Relaxed structures: Fm-3m Al(100) on I4/mcm Nb5Ge3(110)

14 cells of Al(100) on 3 of Nb5Ge3(110), with [001] along [1-1-1]; the film is strained by +4.5% and −4.6% in the plane and +0.6% along its normal. The learned potential PET-MAD placed the film on the substrate, for up to three pairs of terminations. DFT then relaxed up to 6 Å on each side of the interface, with the rest of the substrate held and the rest of the film rigid, and the same atoms of each slab alone.

The interface (Al84Ge36Nb60), relaxed in r2SCAN+rVV10:
180
Lattice="-2.5615 7.1854 0 -12.8075 -7.1854 0 0 0 38.4" pbc="T T F"
Ge -14.085 0.003 6.534
Ge -11.527 0.001 6.539
Ge -8.962 0.003 6.534
Ge -6.404 0.001 6.539
Ge -3.839 0.003 6.534
Ge -1.281 0.001 6.539
Nb -10.242 -5.068 7.591
Nb -10.24 -2.115 7.591
Nb -5.117 -2.115 7.591
Nb -7.68 2.117 7.591
Nb -2.557 2.117 7.591
Nb -2.556 5.07 7.591
Ge -12.806 -3.594 7.657
Ge -7.683 -3.594 7.657
Ge -5.122 3.591 7.657
Nb -12.806 -6.118 8.691
Nb -12.804 -1.071 8.69
Nb -7.681 -1.071 8.69
Nb -2.558 -1.071 8.69
Nb -10.245 1.068 8.691
Nb -5.122 1.068 8.691
Nb -14.081 -3.593 10.083
Nb -11.538 -3.592 10.083
Nb -8.958 -3.593 10.083
Nb -6.415 -3.592 10.083
Ge -10.248 -1.216 10.102
Ge -5.125 -1.216 10.102
Ge -12.811 1.217 10.101
Ge -7.688 1.217 10.101
Ge -2.565 1.217 10.101
Nb -6.397 3.593 10.083
Nb -3.854 3.594 10.083
Ge -2.563 5.97 10.102
Nb -12.81 -6.134 11.557
Nb -12.809 -1.048 11.557
Nb -7.686 -1.048 11.557
Nb -2.563 -1.048 11.557
Nb -10.248 1.051 11.557
Nb -5.125 1.051 11.557
Ge -12.807 -3.593 12.473
Ge -7.684 -3.593 12.473
Ge -5.123 3.593 12.473
Nb -10.246 -5.044 12.638
Nb -10.246 -2.142 12.638
Nb -5.123 -2.142 12.638
Nb -7.684 2.142 12.638
Nb -2.562 2.142 12.638
Nb -2.562 5.044 12.638
Ge -14.088 0 13.689
Ge -11.527 0 13.689
Ge -8.965 0 13.689
Ge -6.404 0 13.689
Ge -3.842 0 13.689
Ge -1.281 0 13.689
Nb -12.805 -2.134 14.736
Nb -7.672 -2.135 14.713
Nb -10.263 2.132 14.735
Nb -5.126 2.124 14.744
Nb -5.105 5.051 14.738
Nb -12.825 -5.061 14.756
Ge -10.254 -3.591 14.878
Ge -7.672 3.599 14.889
Ge -2.559 3.592 14.885
Nb -10.251 -1.05 15.848
Nb -7.683 1.064 15.842
Nb -5.121 -1.05 15.856
Nb -2.568 1.042 15.861
Nb -12.817 1.061 15.85
Nb -2.556 6.14 15.86
Nb -14.083 -3.6 17.241
Nb -11.545 -3.596 17.231
Nb -8.976 -3.585 17.24
Nb -6.397 -3.585 17.249
Ge -7.684 -1.212 17.214
Nb -3.846 3.583 17.243
Ge -12.819 -5.976 17.34
Ge -12.802 -1.201 17.267
Ge -2.564 -1.225 17.274
Ge -10.249 1.237 17.284
Ge -5.125 1.218 17.324
Nb -6.4 3.582 17.268
Nb -5.083 -1.051 18.728
Nb -10.3 -0.977 18.727
Nb -7.645 0.987 18.729
Nb -12.828 0.999 18.841
Nb -2.559 6.177 18.837
Nb -2.552 0.931 18.861
Ge -2.558 3.548 19.533
Ge -10.308 -3.513 19.567
Nb -12.864 -2.154 19.728
Nb -7.665 -2.136 19.657
Ge -7.687 3.53 19.653
Nb -5.012 4.963 19.726
Nb -10.341 2.193 19.775
Nb -12.85 -5.075 19.884
Nb -5.094 2.056 19.9
Al -8.941 0.074 20.936
Al -6.419 -0.109 21.03
Al -3.876 -0.393 21.17
Al -11.488 -0.284 21.188
Al -1.3 -0.093 21.183
Al -14.083 -0.041 21.18
Al -10.167 -5.056 21.582
Al -2.78 2.075 21.568
Al -2.425 4.843 21.691
Al -9.2 -2.462 21.819
Al -6.343 -2.834 21.931
Al -6.177 3.708 21.88
Al -12.36 -3.318 22.062
Al -10.089 1.925 22.405
Al -5.264 1.458 22.923
Al -11.91 -5.229 23.818
Al -13.221 -1.526 23.799
Al -6.728 -0.785 23.774
Al -9.365 -0.198 23.779
Al -2.853 0.493 23.768
Al -7.859 2.55 23.839
Al -1.649 3.089 23.795
Al -4.26 4.105 23.797
Al -2.93 6.634 23.784
Al -4.248 -1.931 23.86
Al -11.977 0.927 23.917
Al -10.671 -2.636 23.989
Al -8.003 -3.36 24.095
Al -2.315 -1.278 25.822
Al -4.873 -0.145 25.776
Al -1.037 1.278 25.813
Al -9.973 1.777 25.806
Al -3.592 2.322 25.77
Al -6.099 3.341 25.813
Al -2.311 4.879 25.829
Al -9.98 -4.382 25.893
Al -12.577 -3.354 25.877
Al -6.085 -2.778 25.87
Al -11.28 -0.786 25.874
Al -13.861 0.231 25.873
Al -7.422 0.808 25.854
Al -8.688 -1.725 25.973
Al -11.902 -5.116 27.868
Al -8.06 -3.577 27.868
Al -10.622 -2.55 27.868
Al -4.218 -2.037 27.868
Al -13.183 -1.524 27.868
Al -6.78 -1.01 27.868
Al -9.341 0.016 27.868
Al -2.937 0.529 27.868
Al -11.902 1.043 27.868
Al -5.499 1.556 27.868
Al -8.06 2.582 27.868
Al -1.657 3.095 27.868
Al -4.218 4.122 27.868
Al -2.937 6.688 27.868
Al -9.985 -4.348 29.884
Al -12.546 -3.321 29.884
Al -6.142 -2.808 29.884
Al -8.704 -1.782 29.884
Al -2.3 -1.268 29.884
Al -11.265 -0.755 29.884
Al -4.862 -0.242 29.884
Al -13.827 0.271 29.884
Al -7.423 0.785 29.884
Al -1.019 1.298 29.884
Al -9.984 1.811 29.884
Al -3.581 2.325 29.884
Al -6.142 3.351 29.884
Al -2.3 4.891 29.884
Al -11.903 -5.119 31.928
Al -8.061 -3.579 31.928
Al -10.623 -2.553 31.928
Al -4.219 -2.04 31.928
Al -13.184 -1.526 31.928
Al -6.78 -1.013 31.928
Al -9.342 0.013 31.928
Al -2.938 0.527 31.928
Al -11.903 1.04 31.928
Al -5.5 1.553 31.928
Al -8.061 2.58 31.928
Al -1.657 3.093 31.928
Al -4.219 4.119 31.928
Al -2.938 6.686 31.928

The strained slab of Fm-3m Al(100) alone (Al84), relaxed in r2SCAN+rVV10:
84
Lattice="-2.5615 7.1854 0 -12.8075 -7.1854 0 0 0 24" pbc="T T F"
Al -9.992 -4.361 6.929
Al -12.553 -3.334 6.929
Al -6.149 -2.821 6.929
Al -8.711 -1.795 6.929
Al -2.307 -1.282 6.929
Al -11.272 -0.768 6.929
Al -4.869 -0.255 6.929
Al -13.834 0.258 6.929
Al -7.43 0.772 6.929
Al -1.026 1.285 6.929
Al -9.992 1.798 6.929
Al -3.588 2.311 6.929
Al -6.149 3.338 6.929
Al -2.307 4.877 6.929
Al -11.914 -5.13 8.972
Al -8.071 -3.59 8.972
Al -10.633 -2.564 8.972
Al -4.229 -2.05 8.972
Al -13.194 -1.537 8.972
Al -6.791 -1.024 8.972
Al -9.352 0.002 8.972
Al -2.948 0.516 8.972
Al -11.914 1.029 8.972
Al -5.51 1.542 8.972
Al -8.071 2.569 8.972
Al -1.668 3.082 8.972
Al -4.229 4.109 8.972
Al -2.948 6.675 8.972
Al -9.993 -4.36 10.987
Al -12.555 -3.333 10.987
Al -6.151 -2.82 10.987
Al -8.712 -1.794 10.987
Al -2.309 -1.28 10.987
Al -11.274 -0.767 10.987
Al -4.87 -0.254 10.987
Al -13.835 0.259 10.987
Al -7.431 0.772 10.987
Al -1.028 1.286 10.987
Al -9.993 1.799 10.987
Al -3.589 2.312 10.987
Al -6.151 3.339 10.987
Al -2.309 4.878 10.987
Al -11.913 -5.129 13.011
Al -8.071 -3.59 13.011
Al -10.633 -2.563 13.011
Al -4.229 -2.05 13.011
Al -13.194 -1.537 13.011
Al -6.79 -1.023 13.011
Al -9.352 0.003 13.011
Al -2.948 0.516 13.011
Al -11.913 1.03 13.011
Al -5.51 1.543 13.011
Al -8.071 2.569 13.011
Al -1.667 3.083 13.011
Al -4.229 4.109 13.011
Al -2.948 6.675 13.011
Al -9.995 -4.361 15.027
Al -12.557 -3.334 15.027
Al -6.153 -2.821 15.027
Al -8.715 -1.795 15.027
Al -2.311 -1.281 15.027
Al -11.276 -0.768 15.027
Al -4.872 -0.255 15.027
Al -13.838 0.259 15.027
Al -7.434 0.772 15.027
Al -1.03 1.285 15.027
Al -9.995 1.798 15.027
Al -3.592 2.312 15.027
Al -6.153 3.338 15.027
Al -2.311 4.878 15.027
Al -11.914 -5.132 17.071
Al -8.072 -3.592 17.071
Al -10.633 -2.566 17.071
Al -4.23 -2.053 17.071
Al -13.195 -1.539 17.071
Al -6.791 -1.026 17.071
Al -9.353 0 17.071
Al -2.949 0.514 17.071
Al -11.914 1.027 17.071
Al -5.51 1.54 17.071
Al -8.072 2.567 17.071
Al -1.668 3.08 17.071
Al -4.23 4.106 17.071
Al -2.949 6.673 17.071

The interface (Al84Ge36Nb60), relaxed in r2SCAN+rVV10:
180
Lattice="-2.5615 7.1854 0 -12.8075 -7.1854 0 0 0 40.32" pbc="T T F"
Ge -11.529 -0.001 7.34
Ge -6.406 -0.001 7.34
Ge -1.283 -0.001 7.34
Nb -10.267 -5.06 8.289
Ge -12.799 -3.594 8.313
Ge -7.676 -3.594 8.313
Nb -10.219 -2.125 8.293
Nb -5.096 -2.125 8.293
Nb -7.706 2.125 8.289
Nb -2.583 2.125 8.289
Ge -5.115 3.591 8.313
Nb -2.534 5.061 8.293
Nb -12.727 -6.127 9.368
Nb -12.876 -1.06 9.368
Nb -7.753 -1.06 9.368
Nb -2.63 -1.06 9.368
Nb -10.166 1.058 9.368
Nb -5.043 1.058 9.368
Nb -14.079 -3.585 10.737
Nb -11.534 -3.6 10.741
Nb -8.956 -3.585 10.737
Nb -8.973 3.585 10.741
Nb -6.395 3.6 10.737
Nb -3.85 3.585 10.741
Ge -10.279 -1.218 10.781
Ge -5.156 -1.218 10.781
Ge -12.774 1.219 10.78
Ge -7.651 1.219 10.78
Ge -2.527 1.219 10.78
Ge -2.595 5.967 10.781
Nb -12.802 -6.132 12.217
Nb -12.815 -1.052 12.217
Nb -7.692 -1.052 12.217
Nb -2.569 -1.052 12.217
Nb -10.241 1.054 12.217
Nb -5.118 1.054 12.217
Ge -12.807 -3.593 13.142
Ge -7.684 -3.593 13.142
Ge -5.123 3.593 13.142
Nb -10.246 -5.044 13.306
Nb -10.246 -2.142 13.306
Nb -5.123 -2.142 13.306
Nb -7.684 2.142 13.306
Nb -2.562 2.142 13.306
Nb -2.562 5.044 13.306
Ge -14.088 0 14.357
Ge -11.527 0 14.357
Ge -8.965 0 14.357
Ge -6.404 0 14.357
Ge -3.842 0 14.357
Ge -1.281 0 14.357
Nb -12.807 -5.044 15.409
Nb -12.807 -2.142 15.409
Nb -7.684 -2.142 15.409
Nb -10.246 2.142 15.409
Nb -5.123 2.142 15.409
Nb -5.123 5.044 15.409
Ge -10.246 -3.593 15.573
Ge -7.684 3.593 15.573
Ge -2.562 3.593 15.573
Nb -10.242 -1.055 16.518
Nb -5.134 -1.049 16.521
Nb -7.674 1.046 16.522
Nb -12.803 1.052 16.517
Nb -2.562 1.055 16.518
Nb -2.571 6.141 16.52
Nb -14.086 -3.591 17.921
Nb -11.533 -3.582 17.918
Nb -8.971 -3.617 17.941
Ge -12.824 -1.213 17.942
Nb -8.973 3.582 17.919
Nb -6.399 3.596 17.92
Nb -3.84 3.614 17.936
Ge -12.788 -5.953 17.965
Ge -7.708 -1.249 17.968
Ge -2.577 -1.213 17.963
Ge -10.235 1.21 17.964
Ge -5.102 1.243 17.97
Nb -10.299 -1.055 19.397
Nb -5.202 -1.039 19.37
Nb -12.762 0.989 19.448
Nb -7.611 1.022 19.377
Nb -2.504 1.059 19.397
Nb -2.61 6.197 19.427
Ge -7.684 3.583 20.226
Ge -10.315 -3.632 20.258
Ge -2.512 3.641 20.259
Nb -12.795 -2.131 20.439
Nb -12.845 -5.028 20.497
Nb -7.593 -2.161 20.53
Nb -10.299 2.117 20.49
Nb -5.199 2.147 20.534
Nb -5.085 5.041 20.482
Ge -8.981 0.01 21.43
Ge -3.827 -0.034 21.409
Ge -14.091 0.001 21.605
Al -1.317 0.017 21.822
Al -11.495 -0.105 21.872
Al -5.141 -2.025 22.28
Al -7.61 1.975 22.264
Al -10.269 -5.062 22.438
Al -9.734 -2.352 22.382
Al -2.962 2.295 22.366
Al -2.466 5.032 22.463
Al -7.345 -3.854 22.909
Al -5.392 3.799 22.919
Al -12.315 -2.478 23.092
Al -7.446 -0.97 23.085
Al -5.308 0.929 23.093
Al -13.234 -5.002 23.203
Al -7.664 3.524 24.679
Al -12.8 -6.979 24.834
Al -3.865 -1.136 24.8
Al -12.732 -0.421 24.793
Al -8.873 0.983 24.792
Al -11.4 2.023 24.829
Al -11.398 -4.251 24.949
Al -14.128 -3.077 24.934
Al -10.234 -1.565 24.883
Al -2.532 1.404 24.88
Al -3.896 5.002 24.858
Al -7.675 -2.596 25.154
Al -6.362 -0.065 25.23
Al -5.079 2.481 25.168
Al -10.86 -6.005 26.929
Al -13.384 -4.967 26.884
Al -9.592 -3.417 26.906
Al -12.156 -2.372 26.891
Al -5.709 -1.954 26.948
Al -1.851 -0.333 26.896
Al -10.886 0.189 26.889
Al -9.596 2.688 26.938
Al -3.139 3.259 26.91
Al -14.679 -1.357 26.953
Al -8.341 -0.79 26.991
Al -4.401 0.646 26.993
Al -7.034 1.81 26.951
Al -5.706 4.358 26.952
Al -12.772 -6.747 28.939
Al -11.491 -4.181 28.939
Al -14.053 -3.155 28.939
Al -7.649 -2.641 28.939
Al -10.211 -1.615 28.939
Al -3.807 -1.101 28.939
Al -12.772 -0.588 28.939
Al -6.368 -0.075 28.939
Al -8.93 0.952 28.939
Al -2.526 1.465 28.939
Al -11.491 1.978 28.939
Al -5.088 2.491 28.939
Al -7.649 3.518 28.939
Al -3.807 5.058 28.939
Al -10.854 -5.979 30.956
Al -13.416 -4.952 30.956
Al -9.573 -3.412 30.956
Al -12.135 -2.386 30.956
Al -5.731 -1.873 30.956
Al -14.696 -1.359 30.956
Al -8.293 -0.846 30.956
Al -1.889 -0.333 30.956
Al -10.854 0.181 30.956
Al -4.45 0.694 30.956
Al -7.012 1.72 30.956
Al -9.573 2.747 30.956
Al -3.17 3.26 30.956
Al -5.731 4.286 30.956
Al -12.773 -6.75 32.999
Al -11.492 -4.184 32.999
Al -14.054 -3.157 32.999
Al -7.65 -2.644 32.999
Al -10.211 -1.617 32.999
Al -3.808 -1.104 32.999
Al -12.773 -0.591 32.999
Al -6.369 -0.078 32.999
Al -8.931 0.949 32.999
Al -2.527 1.462 32.999
Al -11.492 1.975 32.999
Al -5.088 2.489 32.999
Al -7.65 3.515 32.999
Al -3.808 5.055 32.999

The interface (Al84Ge36Nb60), relaxed in r2SCAN+rVV10:
180
Lattice="-2.5615 7.1854 0 -12.8075 -7.1854 0 0 0 38.4" pbc="T T F"
Ge -12.8 -3.596 6.687
Ge -7.677 -3.596 6.687
Ge -5.116 3.59 6.687
Nb -10.24 -4.971 6.763
Nb -10.243 -2.228 6.775
Nb -5.12 -2.228 6.775
Nb -7.679 2.214 6.763
Nb -2.556 2.214 6.763
Nb -2.559 4.957 6.775
Nb -12.804 -6.113 7.769
Nb -12.8 -1.07 7.764
Nb -7.677 -1.07 7.764
Nb -2.554 -1.07 7.764
Nb -10.243 1.072 7.769
Nb -5.12 1.072 7.769
Nb -14.086 -3.594 9.14
Nb -11.531 -3.593 9.143
Nb -8.963 -3.594 9.14
Nb -6.408 -3.593 9.143
Nb -6.401 3.592 9.14
Nb -3.846 3.592 9.143
Ge -10.249 -1.214 9.186
Ge -5.126 -1.214 9.186
Ge -12.81 1.214 9.185
Ge -7.687 1.214 9.185
Ge -2.564 1.214 9.185
Ge -2.564 5.972 9.186
Nb -12.809 -6.132 10.604
Nb -12.809 -1.052 10.603
Nb -7.686 -1.052 10.603
Nb -2.563 -1.052 10.603
Nb -10.248 1.053 10.604
Nb -5.125 1.053 10.604
Ge -12.807 -3.593 11.541
Ge -7.684 -3.593 11.541
Ge -5.123 3.593 11.541
Nb -10.246 -5.044 11.706
Nb -10.246 -2.142 11.706
Nb -5.123 -2.142 11.706
Nb -7.684 2.142 11.706
Nb -2.562 2.142 11.706
Nb -2.562 5.044 11.706
Ge -14.088 0 12.757
Ge -11.527 0 12.757
Ge -8.965 0 12.757
Ge -6.404 0 12.757
Ge -3.842 0 12.757
Ge -1.281 0 12.757
Nb -12.807 -5.044 13.808
Nb -12.807 -2.142 13.808
Nb -7.684 -2.142 13.808
Nb -10.246 2.142 13.808
Nb -5.123 2.142 13.808
Nb -5.123 5.044 13.808
Ge -10.246 -3.593 13.973
Ge -7.684 3.593 13.973
Ge -2.562 3.593 13.973
Nb -10.24 -1.049 14.908
Nb -5.125 -1.044 14.902
Nb -12.806 1.049 14.905
Nb -7.675 1.042 14.911
Nb -2.558 1.045 14.903
Nb -2.564 6.143 14.905
Ge -12.792 -1.227 16.348
Ge -12.8 -5.947 16.365
Nb -14.087 -3.589 16.358
Nb -11.511 -3.595 16.36
Nb -8.963 -3.596 16.357
Ge -7.678 -1.246 16.383
Ge -2.546 -1.229 16.366
Ge -10.247 1.224 16.353
Ge -5.124 1.234 16.366
Nb -8.95 3.587 16.358
Nb -6.398 3.597 16.354
Nb -3.824 3.596 16.363
Nb -10.231 -1.07 17.74
Nb -5.103 -1.087 17.71
Nb -12.804 1.065 17.734
Nb -7.676 1.063 17.722
Nb -2.542 1.1 17.705
Nb -2.552 6.111 17.711
Ge -10.234 -3.593 18.81
Ge -7.657 3.565 18.79
Ge -2.533 3.616 18.825
Nb -12.78 -4.995 18.933
Nb -12.771 -2.185 18.871
Nb -10.232 2.155 18.889
Nb -5.11 2.203 18.924
Nb -5.078 5.016 18.933
Nb -7.646 -2.21 18.988
Ge -3.826 0.022 19.75
Ge -14.088 -0.056 19.832
Ge -11.54 0.03 19.823
Ge -8.965 -0.012 19.844
Ge -6.373 -0.039 19.763
Ge -1.274 0.045 19.759
Al -8.934 -3.968 21.255
Al -11.68 -3.441 21.305
Al -5.578 -2.788 21.336
Al -3.023 2.308 21.281
Al -14.223 -2.431 21.43
Al -5.493 3.554 21.462
Al -13.037 -5.78 21.709
Al -7.879 -1.527 21.744
Al -9.207 1.84 21.682
Al -4.054 5.799 21.765
Al -6.528 1.038 21.924
Al -10.502 -0.765 21.954
Al -12.959 0.391 22.008
Al -4.086 -0.333 22.094
Al -9.768 -2.573 23.629
Al -14.946 -0.512 23.632
Al -2.096 0.653 23.622
Al -7.275 2.787 23.64
Al -3.345 4.065 23.591
Al -11.097 -4.971 23.678
Al -13.641 -4.03 23.662
Al -7.242 -3.491 23.655
Al -12.394 -1.606 23.654
Al -5.992 -1.045 23.729
Al -8.507 0.126 23.749
Al -11.053 1.226 23.701
Al -4.675 1.707 23.703
Al -5.877 5.108 23.789
Al -10.444 -0.689 25.629
Al -4.02 -0.16 25.643
Al -13 0.304 25.634
Al -6.585 0.856 25.641
Al -4.022 5.983 25.634
Al -12.966 -5.835 25.657
Al -9.167 -4.286 25.69
Al -11.732 -3.25 25.696
Al -5.31 -2.747 25.699
Al -14.289 -2.241 25.66
Al -7.901 -1.742 25.678
Al -9.151 1.905 25.676
Al -2.715 2.385 25.663
Al -5.286 3.39 25.73
Al -11.072 -5.057 27.666
Al -13.634 -4.03 27.666
Al -7.23 -3.517 27.666
Al -9.792 -2.49 27.666
Al -12.353 -1.464 27.666
Al -5.95 -0.951 27.666
Al -14.915 -0.437 27.666
Al -8.511 0.076 27.666
Al -2.107 0.589 27.666
Al -11.072 1.102 27.666
Al -4.669 1.616 27.666
Al -7.23 2.642 27.666
Al -3.388 4.182 27.666
Al -5.949 5.208 27.666
Al -12.997 -5.828 29.682
Al -9.155 -4.288 29.682
Al -11.716 -3.261 29.682
Al -5.312 -2.748 29.682
Al -14.278 -2.235 29.682
Al -7.874 -1.722 29.682
Al -10.435 -0.695 29.682
Al -4.032 -0.182 29.682
Al -12.997 0.331 29.682
Al -6.593 0.844 29.682
Al -9.155 1.871 29.682
Al -2.751 2.384 29.682
Al -5.312 3.411 29.682
Al -4.032 5.977 29.682
Al -11.073 -5.059 31.726
Al -13.635 -4.033 31.726
Al -7.231 -3.52 31.726
Al -9.792 -2.493 31.726
Al -12.354 -1.467 31.726
Al -5.95 -0.953 31.726
Al -14.915 -0.44 31.726
Al -8.512 0.073 31.726
Al -2.108 0.586 31.726
Al -11.073 1.1 31.726
Al -4.669 1.613 31.726
Al -7.231 2.639 31.726
Al -3.389 4.179 31.726
Al -5.95 5.206 31.726
